Relaxed structures: C2/c CaAl4O7(110) on P21/c Bi2O3(010)

2 cells of CaAl4O7(110) on 2 of Bi2O3(010), with [1-10] along [101]; the film is strained by +2.2% and −4.2% in the plane and +1.4% along its normal. The learned potential PET-MAD placed the film on the substrate, for up to three pairs of terminations. DFT then relaxed up to 6 Å on each side of the interface, with the rest of the substrate held and the rest of the film rigid, and the same atoms of each slab alone.

The interface (48 Al, 40 Bi, 12 Ca and 144 O atoms), relaxed in r2SCAN+rVV10:
244
Lattice="-2.9983 6.8692 0 -8.7405 -6.8692 0 0 0 56" pbc="T T F"
O -8.21 -2.061 7.263
Bi -6.377 -1.073 7.326
O -5.339 4.808 7.263
Bi -3.506 5.796 7.326
O -5.357 -2.629 8.32
O -2.486 4.24 8.32
Bi -8.308 1.818 8.456
Bi -2.438 1.818 8.456
O -10.24 0.028 8.603
O -4.371 0.028 8.603
Bi -9.274 -2.022 9.093
Bi -3.404 -2.022 9.093
O -7.157 -0.113 9.072
O -1.288 -0.113 9.072
O -9.299 -4.359 9.211
O -6.428 2.51 9.211
Bi -8.225 -6.011 10.274
O -6.234 -4.846 10.33
Bi -5.354 0.858 10.274
O -3.363 2.023 10.33
O -10.747 -1.4 11.282
O -4.878 -1.4 11.282
Bi -6.779 -2.48 11.377
Bi -3.908 4.389 11.377
O -7.78 -0.859 12.479
O -1.91 -0.859 12.479
Bi -7.925 1.535 12.494
Bi -2.056 1.535 12.494
O -8.689 -3.513 12.607
O -5.818 3.356 12.607
O -5.921 -3.356 13.122
O -3.05 3.513 13.122
Bi -9.683 -1.535 13.235
Bi -3.814 -1.535 13.235
O -9.829 0.859 13.249
O -3.959 0.859 13.249
Bi -7.825 -4.363 14.372
Bi -4.954 2.506 14.372
O -6.9 1.423 14.485
O -1.03 1.423 14.485
O -8.335 -2.012 15.273
O -5.464 4.857 15.273
Bi -6.389 -0.928 15.386
Bi -3.518 5.941 15.386
O -5.395 -2.576 16.508
Bi -8.248 1.9 16.523
Bi -2.378 1.9 16.523
O -2.524 4.293 16.508
O -10.354 0.079 16.636
O -4.485 0.079 16.636
O -7.254 -0.079 17.151
O -1.384 -0.079 17.151
O -9.215 -4.294 17.278
Bi -9.361 -1.9 17.263
Bi -3.491 -1.9 17.263
O -6.344 2.576 17.278
Bi -8.221 -5.941 18.401
Bi -5.35 0.928 18.401
O -6.275 -4.857 18.514
O -3.404 2.012 18.514
O -10.708 -1.423 19.302
O -4.839 -1.423 19.302
Bi -6.785 -2.506 19.415
Bi -3.914 4.363 19.415
O -7.78 -0.859 20.537
O -1.91 -0.859 20.537
Bi -7.925 1.535 20.552
Bi -2.056 1.535 20.552
O -8.689 -3.513 20.665
O -5.818 3.356 20.665
O -5.921 -3.356 21.179
O -3.05 3.513 21.179
Bi -9.699 -1.521 21.286
Bi -3.804 -1.527 21.251
O -9.815 0.842 21.292
O -3.978 0.841 21.26
Bi -7.858 -4.382 22.427
Bi -4.963 2.475 22.406
O -6.909 1.424 22.527
O -1.065 1.479 22.501
O -8.283 -2.09 23.409
Bi -6.277 -1.018 23.457
O -5.396 4.656 23.639
Bi -3.487 5.777 24.001
O -5.355 -2.788 24.312
Bi -8.251 1.77 24.46
Bi -2.326 1.99 24.478
O -2.29 4.11 24.475
O -4.465 -0.152 24.663
O -10.261 -0.158 24.872
O -9.062 -4.561 25.066
O -7.302 -0.298 25.216
O -6.382 2.392 25.229
Bi -3.571 -2.252 25.412
Bi -9.029 -1.812 25.393
O -4.188 5.931 26.032
O -6.276 -4.585 26.465
Bi -4.979 0.911 26.452
O -2.948 1.706 26.548
Bi -8.241 -5.679 26.609
Al -4.102 5.178 27.635
O -4.919 3.641 27.678
O -9.038 0 27.883
Al -8.52 1.678 27.922
O -4.771 -0.77 28.18
O -2.469 4.947 28.241
O -8.95 -4.273 28.268
O -6.85 1.565 28.401
Ca -2.475 2.643 28.583
Ca -6.939 -0.782 28.839
Al -10.09 -0.833 29.016
O -1.94 -0.777 28.973
Al -5.731 2.804 28.971
O -6.321 -4.333 29.255
Al -3.66 -1.175 29.446
Al -8.05 -4.712 29.686
O -3.806 -2.937 29.813
O -11.157 0.359 29.83
O -4.428 2.162 29.914
O -8.825 -1.414 30.028
Al -1.109 -0.042 30.389
Al -5.407 -3.421 30.472
O -1.673 1.595 30.644
O -6.114 -1.85 30.713
O -3.638 -0.427 31.051
O -8.081 -3.944 31.252
Al -4.281 1.176 31.319
Al -8.671 -2.323 31.455
O -3.945 5.882 31.829
O -10.346 -2.72 31.942
O -5.949 0.731 31.889
O -8.279 2.497 31.894
Al -6.122 -1.011 32.237
Al -1.733 2.394 32.203
O -3.426 1.953 32.701
O -7.784 -1.492 32.762
Al -6.955 1.885 32.798
Al -2.613 5.33 32.785
Ca -7.191 -4.846 33.153
Ca -2.821 -1.411 33.153
O -10.232 -0.313 33.356
O -5.862 3.121 33.356
O -9.484 -4.842 33.577
O -5.114 -1.407 33.577
Al -8.615 -0.542 34.017
Al -4.245 2.893 34.017
O -7.704 0.959 34.105
O -3.333 4.394 34.105
O -6.301 -3.668 35.023
O -1.931 -0.233 35.023
Al -5.389 -2.167 35.11
Al -1.019 1.267 35.11
O -8.891 -1.301 35.551
O -4.52 2.134 35.551
O -8.143 -5.83 35.771
O -3.772 -2.395 35.771
Ca -6.813 2.136 35.975
Ca -2.443 5.571 35.975
Al -7.036 -4.598 36.335
Al -2.666 -1.164 36.335
O -6.229 -1.257 36.404
O -1.859 2.178 36.404
Al -7.907 -1.716 36.909
Al -3.537 1.719 36.909
O -8.071 -3.461 37.217
O -3.701 -0.027 37.217
O -8.699 1.71 37.269
O -4.328 5.145 37.269
Al -9.732 -3.9 37.751
Al -5.362 -0.466 37.751
O -10.358 -2.288 37.968
O -5.988 1.147 37.968
O -7.952 -0.893 38.45
O -3.581 2.541 38.45
Al -8.578 0.718 38.667
Al -4.207 4.153 38.667
O -5.243 -1.457 39.15
O -0.872 1.977 39.15
O -10.239 0.279 39.201
O -5.869 3.714 39.201
Al -10.403 -1.466 39.509
Al -6.033 1.969 39.509
O -7.71 1.51 40.013
O -3.34 4.945 40.013
Al -8.276 -5.453 40.082
Al -3.906 -2.018 40.082
Ca -7.126 -1.884 40.442
Ca -2.756 1.551 40.442
O -7.169 -4.22 40.646
O -2.799 -0.786 40.646
O -9.419 -1.879 40.867
O -5.049 1.555 40.867
Al -8.55 2.421 41.307
Al -4.18 5.855 41.307
O -4.641 -2.948 41.395
O -0.27 0.487 41.395
O -6.237 -0.706 42.313
O -1.866 2.729 42.313
Al -9.695 -2.64 42.4
Al -5.324 0.795 42.4
O -8.826 1.661 42.841
O -4.456 5.096 42.841
O -8.078 -2.868 43.061
O -3.707 0.567 43.061
Ca -8.12 -5.205 43.265
Ca -3.75 -1.771 43.265
Al -6.986 -1.625 43.625
Al -2.615 1.809 43.625
O -10.522 -1.716 43.7
O -6.152 1.718 43.7
Al -7.838 1.26 44.198
Al -3.468 4.695 44.198
O -8.004 -0.483 44.515
O -3.634 2.951 44.515
O -5.649 -2.171 44.566
O -1.279 1.264 44.566
Al -9.679 -0.898 45.062
Al -5.309 2.536 45.062
O -10.26 0.744 45.245
O -5.89 4.179 45.245
O -7.848 2.128 45.714
O -3.477 5.563 45.714
Al -5.531 -3.168 45.949
Al -1.161 0.267 45.949
O -9.528 -1.859 46.482
O -5.158 1.576 46.482
O -7.17 -3.553 46.603
O -2.8 -0.118 46.603
Al -7.204 -5.364 46.843
Al -2.833 -1.93 46.843
O -8.965 -5.823 47.295
O -4.595 -2.388 47.295
Al -8.213 -2.373 47.482
Al -3.843 1.062 47.482
Ca -7.121 1.213 47.791
Ca -2.751 4.648 47.791
O -7.083 -1.179 48.073
O -9.205 1.054 48.118
O -2.713 2.256 48.073
O -4.835 4.489 48.118
Al -5.417 -1.256 48.286
Al -1.047 2.179 48.286
O -9.1 -3.231 48.734
O -4.73 0.203 48.734

The slab of P21/c Bi2O3(010) alone (40 Bi and 60 O atoms), relaxed in r2SCAN+rVV10:
100
Lattice="-2.9983 6.8692 0 -8.7405 -6.8692 0 0 0 33.6" pbc="T T F"
O -8.21 -2.061 7.17
Bi -6.377 -1.073 7.233
O -5.339 4.808 7.17
Bi -3.506 5.796 7.233
O -5.357 -2.629 8.227
O -2.486 4.24 8.227
Bi -8.308 1.818 8.364
Bi -2.438 1.818 8.364
O -10.24 0.028 8.511
O -4.371 0.028 8.511
Bi -9.274 -2.022 9
Bi -3.404 -2.022 9
O -7.157 -0.113 8.979
O -1.288 -0.113 8.979
O -9.299 -4.359 9.119
O -6.428 2.51 9.119
Bi -8.225 -6.011 10.181
O -6.234 -4.846 10.237
Bi -5.354 0.858 10.181
O -3.363 2.023 10.237
O -10.747 -1.4 11.19
O -4.878 -1.4 11.19
Bi -6.779 -2.48 11.284
Bi -3.908 4.389 11.284
O -7.78 -0.859 12.387
O -1.91 -0.859 12.387
Bi -7.925 1.535 12.402
Bi -2.056 1.535 12.402
O -8.689 -3.513 12.514
O -5.818 3.356 12.514
O -5.921 -3.356 13.029
O -3.05 3.513 13.029
Bi -9.683 -1.535 13.142
Bi -3.814 -1.535 13.142
O -9.829 0.859 13.157
O -3.959 0.859 13.157
Bi -7.825 -4.363 14.279
Bi -4.954 2.506 14.279
O -6.9 1.423 14.392
O -1.03 1.423 14.392
O -8.335 -2.012 15.18
O -5.464 4.857 15.18
Bi -6.389 -0.928 15.293
Bi -3.518 5.941 15.293
O -5.395 -2.576 16.416
Bi -8.248 1.9 16.43
Bi -2.378 1.9 16.43
O -2.524 4.293 16.416
O -10.354 0.079 16.543
O -4.485 0.079 16.543
O -7.254 -0.079 17.058
O -1.384 -0.079 17.058
O -9.215 -4.294 17.185
Bi -9.361 -1.9 17.171
Bi -3.491 -1.9 17.171
O -6.344 2.576 17.185
Bi -8.221 -5.941 18.308
Bi -5.35 0.928 18.308
O -6.275 -4.857 18.421
O -3.404 2.012 18.421
O -10.708 -1.423 19.209
O -4.839 -1.423 19.209
Bi -6.785 -2.506 19.322
Bi -3.914 4.363 19.322
O -7.78 -0.859 20.444
O -1.91 -0.859 20.444
Bi -7.925 1.535 20.459
Bi -2.056 1.535 20.459
O -8.689 -3.513 20.572
O -5.818 3.356 20.572
O -5.921 -3.356 21.087
O -3.05 3.513 21.087
Bi -9.692 -1.544 21.177
Bi -3.823 -1.544 21.177
O -9.827 0.857 21.213
O -3.958 0.857 21.213
Bi -7.832 -4.397 22.318
Bi -4.961 2.473 22.318
O -6.858 1.402 22.403
O -0.989 1.402 22.403
O -8.374 -2.025 23.372
Bi -6.394 -0.87 23.407
O -5.503 4.844 23.373
Bi -3.523 5.999 23.407
O -5.326 -2.506 24.499
O -2.455 4.363 24.499
O -10.45 0.108 24.601
O -4.581 0.109 24.601
Bi -8.342 2.018 24.589
Bi -2.473 2.018 24.589
O -7.35 -0.019 25.081
O -1.481 -0.019 25.081
Bi -9.31 -1.821 25.231
Bi -3.441 -1.821 25.231
O -9.257 -4.246 25.354
O -6.386 2.623 25.354
Bi -8.251 -5.807 26.345
Bi -5.38 1.062 26.345
O -6.407 -4.828 26.413
O -3.536 2.042 26.413

The strained slab of C2/c CaAl4O7(110) alone (48 Al, 12 Ca and 84 O atoms), relaxed in r2SCAN+rVV10:
144
Lattice="-2.9983 6.8692 0 -8.7405 -6.8692 0 0 0 34.56" pbc="T T F"
O -9.211 0.063 6.754
O -4.841 3.497 6.754
Al -8.514 1.511 7.21
Al -4.143 4.945 7.21
O -9.105 -4.25 7.372
O -4.734 -0.815 7.372
O -6.849 1.439 7.414
O -2.478 4.874 7.414
Ca -6.805 -0.94 7.712
Ca -2.435 2.494 7.712
Al -10.092 -0.798 8.007
Al -5.722 2.636 8.007
O -6.345 -4.233 8.197
O -1.975 -0.798 8.197
Al -8.107 -4.685 8.651
Al -3.737 -1.25 8.651
O -11.142 0.375 8.888
O -6.772 3.81 8.888
O -8.781 -1.31 9.016
O -4.411 2.125 9.016
Al -5.415 -3.443 9.538
Al -1.045 -0.008 9.538
O -6.084 -1.864 9.773
O -1.714 1.571 9.773
O -8.043 -3.918 10.24
O -3.672 -0.483 10.24
Al -8.64 -2.283 10.43
Al -4.27 1.152 10.43
O -8.293 2.428 10.922
O -3.922 5.863 10.922
O -10.313 -2.7 10.974
O -5.942 0.735 10.974
Al -6.109 -1.008 11.295
Al -1.739 2.427 11.295
O -7.791 -1.469 11.789
O -3.421 1.965 11.789
Al -6.957 1.881 11.866
Al -2.586 5.316 11.866
Ca -7.191 -4.845 12.224
Ca -2.821 -1.411 12.224
O -10.232 -0.313 12.428
O -5.862 3.122 12.428
O -9.484 -4.841 12.648
O -5.114 -1.406 12.648
Al -8.615 -0.541 13.089
Al -4.245 2.894 13.089
O -7.704 0.96 13.176
O -3.333 4.395 13.176
O -6.301 -3.667 14.094
O -1.931 -0.233 14.094
Al -5.389 -2.167 14.181
Al -1.019 1.268 14.181
O -8.891 -1.3 14.623
O -4.52 2.134 14.623
O -8.143 -5.829 14.842
O -3.772 -2.395 14.842
Ca -6.813 2.137 15.046
Ca -2.443 5.571 15.046
Al -7.036 -4.598 15.407
Al -2.666 -1.163 15.407
O -6.229 -1.256 15.476
O -1.859 2.178 15.476
Al -7.907 -1.715 15.98
Al -3.537 1.719 15.98
O -8.071 -3.461 16.288
O -3.701 -0.026 16.288
O -8.699 1.711 16.34
O -4.328 5.145 16.34
Al -9.732 -3.9 16.823
Al -5.362 -0.465 16.823
O -10.358 -2.287 17.04
O -5.988 1.148 17.04
O -7.952 -0.893 17.521
O -3.581 2.542 17.521
Al -8.578 0.719 17.738
Al -4.207 4.154 17.738
O -5.243 -1.457 18.221
O -0.872 1.978 18.221
O -10.239 0.279 18.272
O -5.869 3.714 18.272
Al -10.403 -1.465 18.581
Al -6.033 1.97 18.581
O -7.71 1.511 19.084
O -3.34 4.945 19.084
Al -8.276 -5.452 19.153
Al -3.905 -2.018 19.153
Ca -7.126 -1.883 19.514
Ca -2.756 1.552 19.514
O -7.169 -4.22 19.718
O -2.799 -0.785 19.718
O -9.419 -1.879 19.938
O -5.049 1.556 19.938
Al -8.55 2.421 20.378
Al -4.18 5.856 20.378
O -4.641 -2.947 20.466
O -0.27 0.488 20.466
O -6.237 -0.705 21.384
O -1.866 2.729 21.384
Al -9.695 -2.639 21.471
Al -5.324 0.796 21.471
O -8.826 1.662 21.913
O -4.456 5.097 21.913
O -8.078 -2.867 22.132
O -3.707 0.568 22.132
Ca -8.12 -5.205 22.336
Ca -3.75 -1.77 22.336
Al -6.986 -1.625 22.696
Al -2.615 1.81 22.696
O -10.522 -1.716 22.771
O -6.152 1.719 22.771
Al -7.838 1.261 23.269
Al -3.468 4.696 23.269
O -5.649 -2.17 23.637
O -8.004 -0.483 23.587
O -1.279 1.264 23.637
O -3.634 2.952 23.587
Al -9.679 -0.898 24.134
Al -5.309 2.537 24.134
O -10.26 0.745 24.317
O -5.89 4.18 24.317
O -7.848 2.129 24.785
O -3.477 5.563 24.785
Al -5.531 -3.167 25.021
Al -1.161 0.268 25.021
O -9.528 -1.858 25.553
O -5.158 1.576 25.553
O -7.17 -3.552 25.674
O -2.8 -0.118 25.674
Al -7.203 -5.364 25.915
Al -2.833 -1.929 25.915
O -8.965 -5.822 26.366
O -4.595 -2.387 26.366
Al -8.213 -2.372 26.553
Al -3.843 1.063 26.553
Ca -7.121 1.214 26.862
Ca -2.751 4.648 26.862
O -7.083 -1.178 27.144
O -2.713 2.256 27.144
O -9.205 1.055 27.189
O -4.835 4.489 27.189
Al -5.417 -1.255 27.357
Al -1.047 2.179 27.357
O -9.1 -3.231 27.805
O -4.73 0.204 27.805
